Relaxed surfaces of Ca3Cr2Si3O12 (Ia-3d)

Miller indices refer to the conventional cell with roughly a = 12.0 Å. A slab's termination, or an adsorbate's site, needn't be the most stable one. Unless it was free, the lattice is the bulk crystal's, which may come from another functional.

A (100) slab (24 Ca, 16 Cr, 96 O and 24 Si atoms, net moment 4 μB), relaxed in r2SCAN with the first 68 atoms held:
160
Lattice="12.0025 0 0 0 12.0025 0 0 0 27.0225" pbc="T T F"
O 8.531 1.147 11.438
O 3.471 4.854 11.438
O 9.472 7.149 11.438
O 2.53 10.855 11.438
O 4.854 2.428 11.54
O 7.149 3.574 11.54
O 1.147 8.429 11.54
O 10.855 9.575 11.54
Si 1.5 0 12.011
Ca 4.501 0 12.011
Si 7.502 0 12.011
Ca 10.502 0 12.011
Cr 3.001 3.001 12.011
Cr 9.002 3.001 12.011
Ca 1.5 6.001 12.011
Si 4.501 6.001 12.011
Ca 7.502 6.001 12.011
Si 10.502 6.001 12.011
Cr 3.001 9.002 12.011
Cr 9.002 9.002 12.011
O 10.855 2.428 12.481
O 1.147 3.574 12.481
O 7.149 8.429 12.481
O 4.854 9.575 12.481
O 2.53 1.147 12.584
O 9.472 4.854 12.584
O 3.471 7.149 12.584
O 8.531 10.855 12.584
O 6.472 0.573 13.158
O 5.531 5.428 13.158
O 11.532 6.574 13.158
O 0.471 11.429 13.158
Si 0 3.001 13.511
Ca 6.001 3.001 13.511
Ca 0 9.002 13.511
Si 6.001 9.002 13.511
O 8.429 2.53 13.864
O 3.574 3.471 13.864
O 9.575 8.531 13.864
O 2.428 9.472 13.864
O 10.149 0.471 14.438
O 1.853 5.531 14.438
O 7.855 6.472 14.438
O 4.148 11.532 14.438
O 0.573 1.853 14.541
O 11.429 4.148 14.541
O 5.428 7.855 14.541
O 6.574 10.149 14.541
Cr 0 0 15.012
Cr 6.001 0 15.012
Ca 3.001 1.5 15.012
Si 9.002 1.5 15.012
Si 3.001 4.501 15.012
Ca 9.002 4.501 15.012
Cr 0 6.001 15.012
Cr 6.001 6.001 15.012
Ca 3.001 7.502 15.012
Si 9.002 7.502 15.012
Si 3.001 10.502 15.012
Ca 9.002 10.502 15.012
O 5.428 1.853 15.482
O 6.574 4.148 15.482
O 0.573 7.855 15.482
O 11.429 10.149 15.482
O 7.855 0.471 15.585
O 4.148 5.531 15.585
O 10.149 6.472 15.585
O 1.853 11.532 15.585
Si 0.715 2.892 7.64
Si 5.286 8.893 7.64
O 2.394 2.502 7.702
O 3.607 8.503 7.702
O 8.504 3.585 7.838
O 9.5 9.586 7.838
O 11.734 1.827 8.425
O 6.269 7.828 8.425
O 0.715 4.265 8.546
O 10.218 5.593 8.516
O 5.286 10.266 8.546
O 7.785 11.594 8.516
O 1.781 0.214 8.564
O 4.22 6.215 8.564
Ca 8.833 1.651 8.858
Ca 9.171 7.652 8.857
Si 2.761 1.437 8.955
Si 9.018 4.551 8.969
Si 3.241 7.438 8.956
Si 8.986 10.552 8.968
Cr 6.056 0.042 9.107
Ca 3.083 4.425 9.051
Cr 5.994 5.93 9.143
Cr 11.948 6.043 9.107
Ca 2.917 10.426 9.051
Cr 0.008 11.932 9.143
O 4.151 0.651 9.201
O 1.85 6.652 9.202
O 6.606 1.803 9.539
O 5.424 4.129 9.506
O 7.882 5.648 9.534
O 11.398 7.805 9.539
O 0.577 10.13 9.506
O 10.122 11.649 9.534
O 2.418 2.475 10.185
O 9.589 3.508 10.175
O 3.583 8.477 10.185
O 8.414 9.509 10.175
Si 6.018 2.979 10.484
Ca 11.905 3.034 10.493
Ca 6.099 9.036 10.493
Si 11.986 8.98 10.484
O 0.457 0.588 10.881
O 11.577 5.423 10.882
O 5.544 6.589 10.881
O 6.426 11.424 10.882
O 9.602 2.527 16.132
O 2.403 3.473 16.13
O 8.401 8.528 16.132
O 3.599 9.474 16.129
Si 6.002 3.001 16.508
Si -0.001 9.002 16.508
Ca 12.001 2.999 16.663
Ca 6 9.002 16.663
O 11.531 0.547 16.882
O 0.474 5.452 16.881
O 6.474 6.55 16.881
O 5.529 11.453 16.881
O 3.443 1.171 17.411
O 8.561 4.83 17.412
O 2.561 7.172 17.409
O 9.443 10.829 17.414
O 7.17 2.468 17.551
O 4.834 3.534 17.552
O 10.833 8.469 17.552
O 1.167 9.535 17.55
Cr 2.834 3.046 17.907
Cr 9.17 2.955 17.908
Cr 3.168 9.045 17.908
Cr 8.833 8.955 17.908
Ca 7.471 0.037 17.996
Si 4.501 0.07 18.033
Si 7.502 5.93 18.031
Ca 4.532 5.97 18.001
Ca 10.533 6.035 17.998
Si 1.502 6.072 18.031
Si 10.502 11.931 18.033
Ca 1.471 11.966 18
O 1.382 2.304 18.417
O 10.623 3.698 18.418
O 4.624 8.305 18.418
O 7.383 9.697 18.417
O 9.483 1.144 18.533
O 2.521 4.856 18.531
O 8.522 7.146 18.531
O 3.483 10.858 18.533
O 5.449 0.777 19.143
O 6.556 5.227 19.144
O 0.555 6.778 19.142
O 11.45 11.225 19.145
Ca 6.002 3 19.389
Ca 0.003 9.002 19.389

A (110) slab (24 Ca, 16 Cr, 96 O and 24 Si atoms, net moment 2 μB), relaxed in r2SCAN:
160
Lattice="10.3944 0 0 -3.4648 9.8 0 0 0 31.994" pbc="T T F"
Cr -0.598 4.333 7.52
O 6.521 2.413 7.613
O 0.994 3.663 7.634
O 5.965 5.089 7.985
O 5.506 7.703 8.058
O -0.615 5.985 8.166
O 2.473 8.397 8.335
Si 5.793 3.491 8.494
Ca 0.068 8.073 8.525
O 9.293 1.093 8.556
Ca 2.448 2.012 8.576
O 4.2 3.349 8.705
Ca 6.77 0.628 8.803
Si 5.193 6.283 8.763
Cr 6.374 9.142 8.772
O 9.065 3.702 9.14
O 3.567 6.094 9.078
O -2.199 9.666 9.104
O 4.03 0.339 9.177
Si 2.791 7.485 9.596
Si 9.513 2.245 9.715
Ca 0.955 4.837 9.753
O 6.436 3.546 10.073
O 0.687 2.48 10.164
O 1.316 7.029 10.169
O 5.807 6.231 10.274
Ca 7.969 5.442 10.351
O -1.41 7.774 10.637
Si 4.269 0.706 10.719
O 6.46 8.808 10.691
Si -2.285 9.135 10.677
Ca 4.346 4.143 10.847
O 3.721 8.162 10.753
O 8.546 1.745 10.91
O 3.323 2.018 10.929
O 5.861 1.023 10.972
O -0.4 5.397 11.645
Cr 6.934 2.505 11.717
O 2.219 4.414 11.737
Cr 5.279 7.391 11.726
Cr 0.126 7.322 11.767
O 0.532 9.293 11.81
O 1.351 0.429 11.87
Cr 1.72 2.446 11.858
O 7.96 4.078 12.407
O 4.22 5.87 12.48
O 6.944 6.852 12.643
O 5.282 3.102 12.697
Ca 2.694 9.269 12.731
Ca 9.539 0.614 12.766
O 0.033 2.932 12.77
Si -0.861 4.317 12.801
Si 2.651 5.562 12.846
O 1.752 6.927 12.787
O 7.429 1.475 13.381
O -0.944 7.531 13.441
O 4.807 8.452 13.367
O 2.768 2.356 13.546
Ca 6.134 4.966 13.827
Ca 2.677 0.025 13.923
Si 4.367 2.497 13.919
Si -2.528 7.407 13.869
O 4.781 0.956 14.292
O -0.573 4.863 14.327
O -2.919 8.943 14.301
O 2.386 5.033 14.375
Si 7.845 1.883 14.915
Si 4.39 8.024 14.909
O 9.429 1.444 14.996
Ca 0.891 3.108 14.959
Ca 0.93 6.796 14.96
O 2.807 8.455 14.986
O 4.657 3.585 15.113
O 7.592 6.326 15.08
O 7.594 3.48 15.234
O 4.645 6.43 15.233
O 1.724 1.14 15.941
O 0.116 8.758 15.937
Cr 5.256 0.05 15.996
Cr 0.062 0.051 16
Cr -1.68 4.953 15.984
Cr 3.52 4.953 16.001
O 6.922 1.143 16.06
O 5.316 8.763 16.051
O -0.559 6.426 16.746
O 2.394 3.482 16.753
O -0.54 3.585 16.89
O 2.392 6.332 16.899
O 4.231 1.449 16.996
Ca 6.106 3.11 17.037
Ca 6.135 6.796 17.027
O -2.397 8.453 17.004
Si 2.648 1.888 17.079
Si -0.816 8.02 17.078
O 4.638 4.854 17.634
O 7.589 5.032 17.629
O 9.987 0.968 17.706
O 2.267 8.941 17.704
Ca 7.87 0.041 18.084
Si -0.809 2.506 18.097
Ca 0.934 4.966 18.133
Si 2.664 7.402 18.117
O 7.998 2.361 18.498
O 4.253 7.546 18.514
O 2.222 1.483 18.613
O -0.397 8.44 18.613
Ca 4.37 0.583 19.218
O 5.28 2.958 19.237
Si 4.362 4.322 19.162
Si 7.86 5.569 19.159
O 6.959 6.94 19.207
O 0.1 3.12 19.327
O 1.758 6.798 19.344
Ca -2.502 9.293 19.271
O 2.787 4.067 19.549
O -0.959 5.851 19.516
O 6.593 0.479 20.178
Cr 6.96 2.467 20.178
Cr 5.298 7.376 20.187
O 5.722 9.374 20.169
Cr 1.778 2.508 20.278
O 7.452 4.435 20.295
O 4.808 5.454 20.265
Cr 0.087 7.418 20.266
O 3.378 1.713 20.999
O 0.645 1.061 21.072
O 1.201 8.833 21.053
O 8.564 2.16 21.236
Ca -0.737 4.222 21.188
O -1.54 8.16 21.213
Si 9.44 0.754 21.304
O 3.742 7.811 21.316
Si 2.781 9.135 21.316
Ca 2.749 5.587 21.426
O 5.926 2.421 21.846
O 0.566 6.252 21.784
O 6.402 7.052 21.791
O 1.371 3.588 22.012
Si 4.318 2.234 22.202
Ca 6.088 4.838 22.171
Si -2.508 7.491 22.334
O 3.978 3.82 22.466
O 9.075 0.313 22.799
O -1.784 6.057 22.808
O 2.886 9.598 22.915
Ca 1.532 0.576 23.195
Si -0.172 6.275 23.248
O 3.986 1.235 23.442
Ca 7.391 1.777 23.437
Ca 5.142 8.076 23.42
O -2.819 8.379 23.614
Cr 1.093 9.175 23.604
Si 1.17 3.569 23.69
O 4.449 5.973 23.748
O 0.157 4.855 23.936
O 0.476 2.223 24.124
O 0.165 7.586 24.081
Cr 4.232 4.337 24.238
O 5.798 3.606 24.366
O 2.514 3.901 24.579

A (100) slab (24 Ca, 16 Cr, 96 O and 24 Si atoms, net moment 6.1 μB), relaxed in r2SCAN with the first 68 atoms held:
160
Lattice="12.0025 0 0 0 12.0025 0 0 0 26.6695" pbc="T T F"
O 3.471 1.147 11.438
O 8.531 4.854 11.438
O 2.53 7.149 11.438
O 9.472 10.855 11.438
O 7.149 2.428 11.54
O 4.854 3.574 11.54
O 10.855 8.429 11.54
O 1.147 9.575 11.54
Ca 1.5 0 12.011
Si 4.501 0 12.011
Ca 7.502 0 12.011
Si 10.502 0 12.011
Cr 3.001 3.001 12.011
Cr 9.002 3.001 12.011
Si 1.5 6.001 12.011
Ca 4.501 6.001 12.011
Si 7.502 6.001 12.011
Ca 10.502 6.001 12.011
Cr 3.001 9.002 12.011
Cr 9.002 9.002 12.011
O 1.147 2.428 12.481
O 10.855 3.574 12.481
O 4.854 8.429 12.481
O 7.149 9.575 12.481
O 9.472 1.147 12.584
O 2.53 4.854 12.584
O 8.531 7.149 12.584
O 3.471 10.855 12.584
O 5.531 0.573 13.158
O 6.472 5.428 13.158
O 0.471 6.574 13.158
O 11.532 11.429 13.158
Si 0 3.001 13.511
Ca 6.001 3.001 13.511
Ca 0 9.002 13.511
Si 6.001 9.002 13.511
O 3.574 2.53 13.864
O 8.429 3.471 13.864
O 2.428 8.531 13.864
O 9.575 9.472 13.864
O 1.853 0.471 14.438
O 10.149 5.531 14.438
O 4.148 6.472 14.438
O 7.855 11.532 14.438
O 11.429 1.853 14.541
O 0.573 4.148 14.541
O 6.574 7.855 14.541
O 5.428 10.149 14.541
Cr 0 0 15.012
Cr 6.001 0 15.012
Si 3.001 1.5 15.012
Ca 9.002 1.5 15.012
Ca 3.001 4.501 15.012
Si 9.002 4.501 15.012
Cr 0 6.001 15.012
Cr 6.001 6.001 15.012
Si 3.001 7.502 15.012
Ca 9.002 7.502 15.012
Ca 3.001 10.502 15.012
Si 9.002 10.502 15.012
O 6.574 1.853 15.482
O 5.428 4.148 15.482
O 11.429 7.855 15.482
O 0.573 10.149 15.482
O 4.148 0.471 15.585
O 7.855 5.531 15.585
O 1.853 6.472 15.585
O 10.149 11.532 15.585
Si 0 3.001 7.416
Si 6.001 9.002 7.416
Ca 6.001 3.001 7.596
Ca 0 9.002 7.596
O 8.208 2.441 7.862
O 3.795 3.56 7.862
O 9.796 8.442 7.862
O 2.206 9.561 7.862
O 10.122 0.471 8.422
O 1.88 5.53 8.422
O 7.882 6.472 8.422
O 4.121 11.532 8.422
O 0.597 1.845 8.452
O 11.405 4.156 8.452
O 5.404 7.846 8.452
O 6.599 10.157 8.452
Si 8.917 1.47 8.957
Ca 3.084 1.556 9.05
Ca 8.918 4.445 9.05
Si 3.085 4.531 8.957
Si 9.087 7.471 8.957
Ca 2.917 7.557 9.05
Ca 9.085 10.446 9.05
Si 2.916 10.532 8.957
Cr 11.937 0.08 9.087
Cr 0.066 5.921 9.087
Cr 6.067 6.081 9.087
Cr 5.936 11.923 9.087
O 7.819 0.368 9.529
O 5.472 1.839 9.46
O 6.531 4.162 9.46
O 4.184 5.634 9.529
O 10.185 6.369 9.529
O 0.529 7.84 9.46
O 11.473 10.164 9.46
O 1.818 11.635 9.529
O 9.533 2.498 10.108
O 2.47 3.503 10.108
O 8.471 8.499 10.108
O 3.532 9.504 10.108
Ca 0 3.001 10.517
Si 6.001 3.001 10.529
Si 0 9.002 10.529
Ca 6.001 9.002 10.517
O 11.525 0.617 10.879
O 0.478 5.385 10.879
O 6.479 6.618 10.879
O 5.523 11.386 10.879
O 2.386 2.554 16.108
O 9.617 3.447 16.108
O 3.616 8.555 16.108
O 8.387 9.449 16.108
Si 6.001 3.001 16.551
Si 0 9.002 16.551
Ca 0 3.001 16.668
Ca 6.001 9.002 16.668
O 0.468 0.609 16.808
O 11.535 5.392 16.808
O 5.533 6.61 16.808
O 6.469 11.393 16.808
O 8.531 1.147 17.363
O 3.472 4.854 17.363
O 9.473 7.148 17.363
O 2.53 10.855 17.363
O 4.771 2.479 17.481
O 7.231 3.522 17.481
O 1.23 8.481 17.481
O 10.772 9.523 17.481
Cr 2.936 2.928 17.855
Cr 9.066 3.073 17.855
Cr 3.065 8.929 17.855
Cr 8.937 9.075 17.855
Si 7.512 0.009 17.975
Si 4.491 5.992 17.975
Si 10.492 6.01 17.975
Si 1.511 11.994 17.975
Ca 4.625 0.104 18.182
Ca 7.378 5.897 18.182
Ca 1.376 6.105 18.182
Ca 10.626 11.899 18.182
O 2.599 1.213 18.389
O 10.469 2.332 18.374
O 1.534 3.669 18.374
O 9.404 4.788 18.389
O 3.402 7.214 18.389
O 7.535 8.333 18.374
O 4.467 9.67 18.374
O 8.6 10.789 18.389
O 6.574 0.442 19.154
O 5.428 5.559 19.154
O 11.43 6.444 19.154
O 0.573 11.56 19.154
